Relaxed surfaces of CoNi3 (Pm-3m)

Miller indices refer to the conventional cell with roughly a = 3.5 Å. A slab's termination, or an adsorbate's site, needn't be the most stable one. Unless it was free, the lattice is the bulk crystal's, which may come from another functional.

A (111) slab (5 Co and 15 Ni atoms, net moment 19.8 μB), relaxed in RPBE:
20
Lattice="5.0262 0 0 2.5131 4.3528 0 0 0 22.2277" pbc="T T F"
Co 0 0 7.047
Ni 3.778 2.181 7.037
Ni 6.275 2.181 7.037
Ni 5.026 4.344 7.037
Co 5.026 2.902 9.017
Ni 1.258 0.726 9.069
Ni 3.768 0.726 9.069
Ni 2.513 2.9 9.069
Co 2.513 1.451 11.114
Ni 5.026 1.451 11.114
Ni 3.77 3.627 11.114
Ni 6.283 3.627 11.114
Co 0 0 13.211
Ni 2.513 0.002 13.159
Ni 1.258 2.175 13.159
Ni 3.768 2.175 13.159
Ni 1.249 0.721 15.19
Ni 3.778 0.721 15.19
Ni 2.513 2.911 15.19
Co 5.026 2.902 15.181

A (111) slab with H added as an adsorbate (15 Co, 1 H and 45 Ni atoms, net moment 57.8 μB), relaxed in RPBE with the first 36 atoms held:
61
Lattice="7.5393 4.3528 0 0 8.7056 0 0 0 22.2277" pbc="T T F"
Co 0 0 5.797
Ni 1.249 2.181 5.787
Ni 3.778 2.181 5.787
Ni 0 4.344 5.787
Ni 5.026 4.344 5.787
Co 2.513 4.353 5.797
Ni 1.264 6.534 5.787
Ni 3.762 6.534 5.787
Ni 6.291 6.534 5.787
Ni 2.513 8.697 5.787
Co 5.026 8.706 5.797
Ni 6.275 10.887 5.787
Ni 1.258 0.726 7.819
Co 0 2.902 7.767
Ni 2.513 2.9 7.819
Co 5.026 2.902 7.767
Ni 1.255 5.079 7.819
Ni 3.771 5.079 7.819
Ni 6.281 5.079 7.819
Ni 0 7.253 7.819
Co 2.513 7.255 7.767
Ni 5.026 7.253 7.819
Ni 3.768 9.432 7.819
Ni 6.284 9.432 7.819
Ni 0 1.451 9.864
Co 2.513 1.451 9.864
Ni 1.257 3.627 9.864
Ni 3.77 3.627 9.864
Ni 6.283 3.627 9.864
Co 0 5.804 9.864
Ni 2.513 5.804 9.864
Co 5.026 5.804 9.864
Ni 1.257 7.98 9.864
Ni 3.77 7.98 9.864
Ni 6.283 7.98 9.864
Ni 5.026 10.157 9.864
Ni 1.258 2.178 11.905
Ni 3.767 2.177 11.906
Ni 0 4.348 11.908
Ni 5.034 4.359 11.917
Ni 1.255 6.528 11.904
Ni 3.772 6.53 11.906
Ni 6.281 6.531 11.905
Ni 2.505 8.712 11.917
Ni 6.284 10.881 11.904
Co 2.512 4.353 11.958
Co 0 8.704 11.953
Co 5.027 8.706 11.958
Ni 2.525 2.919 13.934
Ni 1.266 5.075 13.936
Ni 3.761 5.078 13.935
Ni 0 7.249 13.929
Co 2.512 7.254 13.924
Ni 5.014 7.272 13.934
Ni 3.778 9.43 13.935
Ni 6.273 9.428 13.936
Co 5.028 11.607 13.924
Co 0 2.918 13.958
Ni 6.282 5.074 13.969
Ni 1.257 9.427 13.969
H 0 1.416 14.908

A (111) slab with H added as an adsorbate (15 Co, 1 H and 45 Ni atoms, net moment 57.8 μB), relaxed in RPBE with the first 36 atoms held:
61
Lattice="7.5393 4.3528 0 0 8.7056 0 0 0 22.2277" pbc="T T F"
Co 0 0 5.797
Ni 1.249 2.181 5.787
Ni 3.778 2.181 5.787
Ni 0 4.344 5.787
Ni 5.026 4.344 5.787
Co 2.513 4.353 5.797
Ni 1.264 6.534 5.787
Ni 3.762 6.534 5.787
Ni 6.291 6.534 5.787
Ni 2.513 8.697 5.787
Co 5.026 8.706 5.797
Ni 6.275 10.887 5.787
Ni 1.258 0.726 7.819
Co 0 2.902 7.767
Ni 2.513 2.9 7.819
Co 5.026 2.902 7.767
Ni 1.255 5.079 7.819
Ni 3.771 5.079 7.819
Ni 6.281 5.079 7.819
Ni 0 7.253 7.819
Co 2.513 7.255 7.767
Ni 5.026 7.253 7.819
Ni 3.768 9.432 7.819
Ni 6.284 9.432 7.819
Ni 0 1.451 9.864
Co 2.513 1.451 9.864
Ni 1.257 3.627 9.864
Ni 3.77 3.627 9.864
Ni 6.283 3.627 9.864
Co 0 5.804 9.864
Ni 2.513 5.804 9.864
Co 5.026 5.804 9.864
Ni 1.257 7.98 9.864
Ni 3.77 7.98 9.864
Ni 6.283 7.98 9.864
Ni 5.026 10.157 9.864
Co 0 0 11.946
Ni 1.258 2.172 11.909
Ni 3.769 2.176 11.907
Ni 0 4.354 11.907
Ni 5.029 4.356 11.909
Ni 1.252 6.53 11.909
Ni 3.771 6.529 11.907
Ni 6.282 6.525 11.909
Ni 2.51 8.709 11.909
Ni 6.287 10.883 11.909
Co 2.513 4.353 11.958
Co 5.026 8.706 11.958
Co 0 2.923 13.924
Ni 2.511 2.909 13.934
Co 5.008 2.891 13.924
Ni 1.264 5.076 13.934
Ni 3.764 5.073 13.934
Co 2.531 7.244 13.924
Ni 5.028 7.262 13.934
Ni 3.775 9.426 13.934
Ni 6.275 9.429 13.934
Ni 1.248 0.721 13.973
Ni 6.291 5.073 13.973
Ni 0 7.264 13.973
H 0 0 14.917

A (111) slab with H added as an adsorbate (15 Co, 1 H and 45 Ni atoms, net moment 57.8 μB), relaxed in RPBE with the first 36 atoms held:
61
Lattice="7.5393 4.3528 0 0 8.7056 0 0 0 22.2277" pbc="T T F"
Co 0 0 5.797
Ni 1.249 2.181 5.787
Ni 3.778 2.181 5.787
Ni 0 4.344 5.787
Ni 5.026 4.344 5.787
Co 2.513 4.353 5.797
Ni 1.264 6.534 5.787
Ni 3.762 6.534 5.787
Ni 6.291 6.534 5.787
Ni 2.513 8.697 5.787
Co 5.026 8.706 5.797
Ni 6.275 10.887 5.787
Ni 1.258 0.726 7.819
Co 0 2.902 7.767
Ni 2.513 2.9 7.819
Co 5.026 2.902 7.767
Ni 1.255 5.079 7.819
Ni 3.771 5.079 7.819
Ni 6.281 5.079 7.819
Ni 0 7.253 7.819
Co 2.513 7.255 7.767
Ni 5.026 7.253 7.819
Ni 3.768 9.432 7.819
Ni 6.284 9.432 7.819
Ni 0 1.451 9.864
Co 2.513 1.451 9.864
Ni 1.257 3.627 9.864
Ni 3.77 3.627 9.864
Ni 6.283 3.627 9.864
Co 0 5.804 9.864
Ni 2.513 5.804 9.864
Co 5.026 5.804 9.864
Ni 1.257 7.98 9.864
Ni 3.77 7.98 9.864
Ni 6.283 7.98 9.864
Ni 5.026 10.157 9.864
Ni 1.258 2.176 11.905
Ni 0 4.353 11.905
Ni 5.027 4.354 11.905
Ni 1.256 6.529 11.905
Ni 3.77 6.528 11.905
Ni 6.281 6.529 11.905
Ni 2.512 8.707 11.905
Ni 3.769 10.881 11.905
Ni 6.283 10.882 11.905
Co 2.508 4.356 11.962
Co 0 8.7 11.962
Co 5.031 8.709 11.962
Co 0 2.883 13.923
Ni 2.511 2.91 13.933
Co 5.01 2.911 13.923
Ni 3.761 5.076 13.933
Ni 6.289 5.072 13.933
Co 2.529 7.264 13.923
Ni 5.029 7.263 13.933
Ni 1.25 9.425 13.933
Ni 3.778 9.429 13.933
Ni 1.264 5.074 13.976
Ni 0 7.263 13.976
Ni 6.275 9.427 13.976
H 0 5.804 14.895

A (111) slab with S added as an adsorbate (15 Co, 45 Ni and 1 S atoms, net moment 57.6 μB), relaxed in RPBE with the first 36 atoms held:
61
Lattice="7.5393 4.3528 0 0 8.7056 0 0 0 22.2277" pbc="T T F"
Co 0 0 5.797
Ni 1.249 2.181 5.787
Ni 3.778 2.181 5.787
Ni 0 4.344 5.787
Ni 5.026 4.344 5.787
Co 2.513 4.353 5.797
Ni 1.264 6.534 5.787
Ni 3.762 6.534 5.787
Ni 6.291 6.534 5.787
Ni 2.513 8.697 5.787
Co 5.026 8.706 5.797
Ni 6.275 10.887 5.787
Ni 1.258 0.726 7.819
Co 0 2.902 7.767
Ni 2.513 2.9 7.819
Co 5.026 2.902 7.767
Ni 1.255 5.079 7.819
Ni 3.771 5.079 7.819
Ni 6.281 5.079 7.819
Ni 0 7.253 7.819
Co 2.513 7.255 7.767
Ni 5.026 7.253 7.819
Ni 3.768 9.432 7.819
Ni 6.284 9.432 7.819
Ni 0 1.451 9.864
Co 2.513 1.451 9.864
Ni 1.257 3.627 9.864
Ni 3.77 3.627 9.864
Ni 6.283 3.627 9.864
Co 0 5.804 9.864
Ni 2.513 5.804 9.864
Co 5.026 5.804 9.864
Ni 1.257 7.98 9.864
Ni 3.77 7.98 9.864
Ni 6.283 7.98 9.864
Ni 5.026 10.157 9.864
Ni 1.247 2.169 11.917
Ni 3.762 2.173 11.903
Ni 0 4.349 11.89
Ni 5.036 4.352 11.912
Ni 1.255 6.526 11.901
Ni 3.777 6.526 11.903
Ni 6.292 6.522 11.917
Ni 2.503 8.705 11.912
Ni 6.285 10.878 11.901
Co 2.511 4.345 11.951
Co 0 8.703 11.955
Co 5.028 8.698 11.951
Ni 2.535 2.912 13.936
Ni 1.264 5.071 13.921
Ni 3.751 5.065 13.922
Ni 0 7.226 13.925
Co 2.518 7.237 13.91
Ni 5.004 7.265 13.936
Ni 3.789 9.418 13.922
Ni 6.275 9.424 13.921
Co 5.021 11.59 13.91
Co 0 2.954 13.989
Ni 6.245 5.042 14.009
Ni 1.294 9.395 14.009
S 0 1.472 15.581

A (111) slab with S added as an adsorbate (15 Co, 45 Ni and 1 S atoms, net moment 57.6 μB), relaxed in RPBE with the first 36 atoms held:
61
Lattice="7.5393 4.3528 0 0 8.7056 0 0 0 22.2277" pbc="T T F"
Co 0 0 5.797
Ni 1.249 2.181 5.787
Ni 3.778 2.181 5.787
Ni 0 4.344 5.787
Ni 5.026 4.344 5.787
Co 2.513 4.353 5.797
Ni 1.264 6.534 5.787
Ni 3.762 6.534 5.787
Ni 6.291 6.534 5.787
Ni 2.513 8.697 5.787
Co 5.026 8.706 5.797
Ni 6.275 10.887 5.787
Ni 1.258 0.726 7.819
Co 0 2.902 7.767
Ni 2.513 2.9 7.819
Co 5.026 2.902 7.767
Ni 1.255 5.079 7.819
Ni 3.771 5.079 7.819
Ni 6.281 5.079 7.819
Ni 0 7.253 7.819
Co 2.513 7.255 7.767
Ni 5.026 7.253 7.819
Ni 3.768 9.432 7.819
Ni 6.284 9.432 7.819
Ni 0 1.451 9.864
Co 2.513 1.451 9.864
Ni 1.257 3.627 9.864
Ni 3.77 3.627 9.864
Ni 6.283 3.627 9.864
Co 0 5.804 9.864
Ni 2.513 5.804 9.864
Co 5.026 5.804 9.864
Ni 1.257 7.98 9.864
Ni 3.77 7.98 9.864
Ni 6.283 7.98 9.864
Ni 5.026 10.157 9.864
Ni 1.258 2.177 11.903
Ni 5.029 4.349 11.902
Ni 1.245 6.539 11.913
Ni 3.77 6.528 11.903
Ni 6.28 6.525 11.904
Ni 2.515 8.71 11.904
Ni 7.525 8.711 11.913
Ni 3.774 10.881 11.902
Ni 6.279 10.884 11.91
Co 2.511 4.354 11.951
Co 5.031 8.713 11.96
Co 7.535 13.051 11.96
Ni 1.257 0.73 13.923
Co 0.004 2.886 13.914
Ni 2.503 2.91 13.925
Ni 1.291 5.059 13.93
Ni 3.757 5.083 13.925
Ni 6.291 5.091 13.931
Co 2.529 7.259 13.914
Ni 5.023 7.252 13.923
Ni 3.762 9.417 13.931
Co 4.958 2.941 13.992
Ni 0.056 7.261 14.02
Ni 6.305 9.379 14.02
S 6.238 10.908 15.58

A (111) slab with S added as an adsorbate (15 Co, 45 Ni and 1 S atoms, net moment 57.7 μB), relaxed in RPBE with the first 36 atoms held:
61
Lattice="7.5393 4.3528 0 0 8.7056 0 0 0 22.2277" pbc="T T F"
Co 0 0 5.797
Ni 1.249 2.181 5.787
Ni 3.778 2.181 5.787
Ni 0 4.344 5.787
Ni 5.026 4.344 5.787
Co 2.513 4.353 5.797
Ni 1.264 6.534 5.787
Ni 3.762 6.534 5.787
Ni 6.291 6.534 5.787
Ni 2.513 8.697 5.787
Co 5.026 8.706 5.797
Ni 6.275 10.887 5.787
Ni 1.258 0.726 7.819
Co 0 2.902 7.767
Ni 2.513 2.9 7.819
Co 5.026 2.902 7.767
Ni 1.255 5.079 7.819
Ni 3.771 5.079 7.819
Ni 6.281 5.079 7.819
Ni 0 7.253 7.819
Co 2.513 7.255 7.767
Ni 5.026 7.253 7.819
Ni 3.768 9.432 7.819
Ni 6.284 9.432 7.819
Ni 0 1.451 9.864
Co 2.513 1.451 9.864
Ni 1.257 3.627 9.864
Ni 3.77 3.627 9.864
Ni 6.283 3.627 9.864
Co 0 5.804 9.864
Ni 2.513 5.804 9.864
Co 5.026 5.804 9.864
Ni 1.257 7.98 9.864
Ni 3.77 7.98 9.864
Ni 6.283 7.98 9.864
Ni 5.026 10.157 9.864
Co 0.001 0.001 11.929
Ni 1.257 2.166 11.912
Ni 3.774 2.179 11.903
Ni 0 4.35 11.902
Ni 5.037 4.358 11.912
Ni 1.248 6.536 11.913
Ni 3.768 6.531 11.902
Ni 6.284 6.519 11.913
Ni 2.504 8.711 11.912
Ni 6.293 10.889 11.912
Co 2.514 4.352 11.954
Co 5.026 8.707 11.954
Co 0.001 2.933 13.915
Ni 2.519 2.917 13.928
Co 5 2.887 13.917
Ni 1.268 5.066 13.927
Ni 3.754 5.075 13.928
Co 2.541 7.24 13.915
Ni 5.021 7.271 13.927
Ni 3.786 9.429 13.928
Ni 6.272 9.419 13.928
Ni 1.289 0.744 14.006
Ni 6.249 5.097 14.01
Ni 7.538 11.569 14.01
S 0.002 0.001 15.595
